Relaxed surfaces of W2OsN (P63/mmc)

Miller indices refer to the conventional cell with roughly a = 2.8 Å, c = 14.4 Å. A slab's termination, or an adsorbate's site, needn't be the most stable one. Unless it was free, the lattice is the bulk crystal's, which may come from another functional.

A (0001) slab (4 N, 4 Os and 8 W atoms), relaxed in r2SCAN:
16
Lattice="2.8391 0 0 0 4.9175 0 0 0 29.134" pbc="T T F"
N 0 0.127 7.674
W 1.42 4.06 8.694
W 0 1.653 8.817
Os 1.42 2.446 11.009
Os 0 4.894 10.957
W 1.42 0.796 13.136
W 0 3.259 13.145
N 1.42 2.432 14.564
N 0 4.891 14.57
W 1.42 0.8 15.989
W 0 3.255 15.998
Os 0 4.905 18.125
Os 1.42 2.435 18.177
W 1.42 4.112 20.317
W 0 1.601 20.44
N 1.42 2.585 21.46

A (0001) slab (2 N, 2 Os and 4 W atoms), relaxed in r2SCAN with the first 3 atoms held:
8
Lattice="2.8391 0 0 -1.4196 2.4588 0 0 0 26.9579" pbc="T T F"
N 0 0 10.968
W 0 1.639 12.391
Os 0 0 14.567
Os 0 0 7.501
W 0 1.639 9.524
W 1.42 0.82 16.726
N 0 0 18.162
W 1.42 0.82 19.548

A (10-10) slab (10 N, 10 Os and 20 W atoms), relaxed in r2SCAN:
40
Lattice="2.8391 0 0 0 14.394 0 0 0 26.2142" pbc="T T F"
W 0 9.343 7.451
W 0 12.248 7.451
N 1.42 10.795 8.189
N 1.42 3.598 8.27
Os 1.42 7.262 8.378
Os 1.42 14.329 8.378
W 0 2.191 8.932
W 0 5.006 8.932
W 1.42 9.382 9.85
W 1.42 12.209 9.85
N 0 3.598 10.612
Os 0 7.206 10.696
N 0 10.795 10.677
Os 0 14.385 10.696
W 1.42 2.18 11.413
W 1.42 5.017 11.413
W 0 9.375 12.329
W 0 12.216 12.329
Os 1.42 0 13.107
N 1.42 3.598 13.068
Os 1.42 7.197 13.107
N 1.42 10.795 13.146
W 0 2.178 13.886
W 0 5.019 13.886
W 1.42 9.377 14.802
W 1.42 12.214 14.802
Os 0 0.009 15.518
N 0 3.598 15.537
Os 0 7.188 15.518
N 0 10.795 15.602
W 1.42 2.185 16.364
W 1.42 5.012 16.364
W 0 9.388 17.282
W 0 12.203 17.282
Os 1.42 0.065 17.836
Os 1.42 7.132 17.836
N 1.42 10.795 17.944
N 1.42 3.598 18.026
W 0 2.146 18.763
W 0 5.051 18.763

A (10-11) slab (10 N, 10 Os and 20 W atoms), relaxed in r2SCAN with the first 15 atoms held:
40
Lattice="2.8391 0 0 1.4196 14.6025 0 0 0 26.2524" pbc="T T F"
W 2.839 1.593 10.968
Os 1.42 6.68 11.005
W 2.839 11.767 11.043
W 2.839 4.397 11.447
N 1.42 10.227 11.611
Os 1.42 13.774 12.217
N 2.839 2.719 12.823
W 1.42 8.549 12.988
W 1.42 1.179 13.392
Os 2.839 6.266 13.429
W 1.42 11.353 13.467
W 1.42 3.983 13.871
N 2.839 9.813 14.035
Os 2.839 13.36 14.641
N 1.42 2.305 15.247
Os 2.839 0.004 7.579
N 2.839 3.504 8.095
W 1.42 9.331 8.176
W 1.42 1.986 8.535
W 1.42 12.225 8.615
Os 2.839 7.118 8.75
W 1.42 4.773 8.965
N 2.839 10.656 9.13
Os 2.839 14.184 9.853
N 1.42 3.138 10.414
W 2.839 8.977 10.541
W 2.839 8.14 15.442
W 2.839 0.788 15.828
Os 1.42 5.863 15.815
W 2.839 10.944 15.882
W 2.839 3.563 16.307
N 1.42 9.429 16.477
Os 1.42 12.964 16.982
N 2.839 1.873 17.697
W 1.42 7.695 17.9
Os 2.839 5.398 18.102
W 1.42 0.317 18.185
W 1.42 10.452 18.26
W 1.42 3.185 18.675
N 2.839 9.003 18.765

A (20-21) slab (18 N, 18 Os and 36 W atoms), relaxed in r2SCAN with the first 27 atoms held:
72
Lattice="2.8391 0 0 1.4196 28.8928 0 0 0 25.8022" pbc="T T F"
W 1.42 23.332 11.045
W 1.42 4.514 11.083
Os 2.839 13.923 11.064
W 1.42 26.167 11.287
N 2.839 17.509 11.37
Os 2.839 21.094 11.676
N 2.839 24.68 11.982
W 1.42 16.022 12.066
W 2.839 8.781 12.27
W 1.42 18.856 12.308
Os 2.839 28.265 12.289
W 2.839 11.616 12.512
N 1.42 2.958 12.595
Os 1.42 6.543 12.901
N 1.42 10.129 13.207
W 2.839 1.471 13.29
W 2.839 4.305 13.533
Os 1.42 13.714 13.514
W 2.839 23.123 13.495
W 2.839 25.957 13.737
N 1.42 17.299 13.82
Os 1.42 20.885 14.126
N 1.42 24.47 14.432
W 2.839 15.813 14.515
W 1.42 8.572 14.72
Os 1.42 28.056 14.738
W 2.839 18.647 14.757
W 2.839 9.174 7.42
W 2.839 12.062 7.661
N 1.42 3.378 7.827
Os 1.42 7.015 8.183
N 1.42 10.553 8.278
W 2.839 1.981 8.445
W 2.839 4.755 8.582
W 2.839 23.52 8.652
Os 1.42 14.061 8.771
W 2.839 26.413 8.895
N 1.42 17.713 9.037
Os 1.42 21.353 9.395
N 1.42 24.909 9.521
W 2.839 16.252 9.571
W 1.42 9.002 9.815
W 2.839 19.049 9.814
Os 1.42 28.47 9.923
N 2.839 3.145 10.142
W 1.42 11.821 10.051
Os 2.839 6.745 10.493
N 2.839 10.341 10.75
W 1.42 1.683 10.853
W 1.42 11.394 14.956
N 2.839 2.751 15.055
Os 2.839 6.342 15.31
N 2.839 9.911 15.64
W 1.42 1.277 15.754
Os 2.839 13.499 15.903
W 1.42 4.098 15.992
W 1.42 22.932 15.988
W 1.42 25.729 16.233
N 2.839 17.083 16.316
Os 2.839 20.631 16.404
N 2.839 24.269 16.766
W 1.42 15.561 16.966
Os 2.839 27.923 17.031
W 2.839 8.403 17.217
W 1.42 18.469 17.155
W 2.839 11.215 17.417
N 1.42 2.548 17.531
Os 1.42 6.094 17.617
N 1.42 9.738 17.98
W 2.839 1.037 18.139
Os 1.42 13.27 18.198
W 2.839 3.945 18.38
